Relaxed point defects in FeRh (Pm-3m)

Each is one defect in a periodic cell, named by the atoms that it adds and removes. Nearby atoms may have rearranged, and its site needn't be the most stable one. Unless it was free, the lattice is the bulk crystal's, which may come from another functional.

One Rh vacancy (Fe32Rh31, net moment 142 μB), relaxed in r2SCAN:
63
Lattice="5.9847 -5.9847 -5.9847 5.9847 5.9847 -5.9847 5.9847 5.9847 5.9847" pbc="T T T"
Fe 8.98 -0.006 -8.971
Rh 7.481 -1.508 -7.469
Rh 7.481 1.496 -7.481
Rh 10.485 1.496 -7.493
Fe 8.983 -0.003 -5.99
Fe 8.983 2.995 -5.99
Fe 11.964 2.998 -5.987
Fe 6.044 -3.052 -5.925
Rh 4.501 -1.508 -4.489
Rh 7.481 -1.484 -4.489
Rh 4.489 1.496 -4.489
Rh 7.481 1.496 -4.489
Rh 10.473 1.496 -4.489
Rh 4.501 4.501 -4.489
Rh 7.481 4.477 -4.489
Rh 10.461 4.501 -4.489
Rh 13.466 4.489 -4.489
Fe 6.044 -3.052 -3.052
Fe 6.044 6.044 -3.052
Fe 8.918 6.044 -3.052
Fe 2.995 -2.987 -2.987
Fe 2.998 -0.006 -2.99
Fe 5.979 -0.003 -2.987
Fe 8.983 -0.003 -2.987
Fe 2.998 2.998 -2.99
Fe 5.979 2.995 -2.987
Fe 8.983 2.995 -2.987
Fe 11.964 2.998 -2.99
Fe 11.967 5.979 -2.987
Rh 1.496 -1.484 -1.484
Rh 4.489 -1.496 -1.496
Rh 7.481 -1.508 -1.508
Rh 4.476 1.496 -1.484
Rh 7.481 1.496 -1.496
Rh 10.485 1.496 -1.484
Rh 4.489 4.489 -1.496
Rh 7.481 4.501 -1.508
Rh 10.473 4.489 -1.496
Rh 7.481 7.481 -1.484
Rh 10.461 7.481 -1.508
Fe 5.982 -0.006 -0.006
Fe 8.98 -0.006 -0.006
Fe 5.982 2.998 -0.006
Fe 8.98 2.998 -0.006
Fe 5.979 5.979 -0.003
Fe 8.983 5.979 -0.003
Fe 11.964 5.982 -0.006
Fe 8.983 8.983 -0.003
Fe 11.964 8.98 -0.006
Fe 0.059 0.059 0.059
Fe 2.933 0.059 0.059
Fe 2.933 2.933 0.059
Rh 4.5 1.496 1.496
Rh 7.481 1.496 1.496
Rh 10.461 1.496 1.496
Rh 4.476 4.476 1.496
Rh 7.481 4.489 1.496
Rh 7.481 7.481 1.496
Fe 2.933 2.933 2.933
Fe 5.982 2.998 2.998
Fe 5.979 5.979 2.995
Rh 4.489 4.489 4.489
Rh 7.481 7.481 4.477
